Orthorhombic LaPt2Ge from first principles

The starting structure is a guess, made by putting other elements into another crystal's structure, and relaxing or resizing it with learned potentials.

Method
Structure relaxed by r2SCAN in our DFT code. Also run on that structure: RPA@r2SCAN (VASP). Relaxed separately: the hybrid HSE06 (our DFT code) and PBEsol (our DFT code).

Computing times, on virtual CPUs of a shared AMD EPYC server
Method | k-points | One run
r2SCAN (our DFT code) | 10×10×10 | 91 s on 2 CPUs
r2SCAN (VASP) | 10×10×10 | not given
PBEsol (our DFT code) | 10×10×10 | 1.8 min on 1 CPU
mBEEF (VASP) | 10×10×10 | not given
HISS (our DFT code) | 8×8×8 | 57 s on 16 CPUs
HSE06 (our DFT code) | 8×8×8 | 51 s on 16 CPUs
RPA@r2SCAN (VASP) | n/a | not given
One run is the wall time to compute the 8-atom cell from scratch, at fixed geometry with those k-points, plus any analysis of its bands, orbitals and charges, which differs between methods. The RPA's time for a cell covers about twenty starts of its program, on the primitive cell and several k-meshes, which count as one run.

The RPA's numerical error is about 5 meV per atom in a crystal with a clear gap and 15 in one without, or at times three times that, so it doesn't resolve smaller differences. HSE06 tends to make a metal's bands too wide and its moments too large, so a GGA is often nearer to measurement. The density of states is a broadened average over interpolated bands, and can be 20% or more from the value at the Fermi level itself.

Structure
Orthorhombic, Cmcm (No. 63), with a = 4.172 Å, b = 18.797 Å, c = 4.228 Å
Ge 4c (0, 0.6766, 1/4)
La 4c (0, 0.1009, 3/4)
Pt 4c (0, 0.5456, 1/4), 4c (0, 0.2487, 1/4)

Properties
Property | r2SCAN | HSE06 | PBEsol | RPA@r2SCAN
Formation energy (eV/atom) | −1.088 | −1.149 | −0.993 | −0.974
Volume per atom (Å³) | 20.72 | 20.52 | 20.12 | n/a
Density of states at E_F (states/eV per atom) | 0.64 | 0.53 | 0.71 | n/a
Highest phonon at Γ (cm⁻¹) | n/a | n/a | 250 | n/a

It has no band gap in r2SCAN. It has none in HISS or HSE06 either.

Stability
At 0 K, PBEsol finds almost no stiffness against one strain.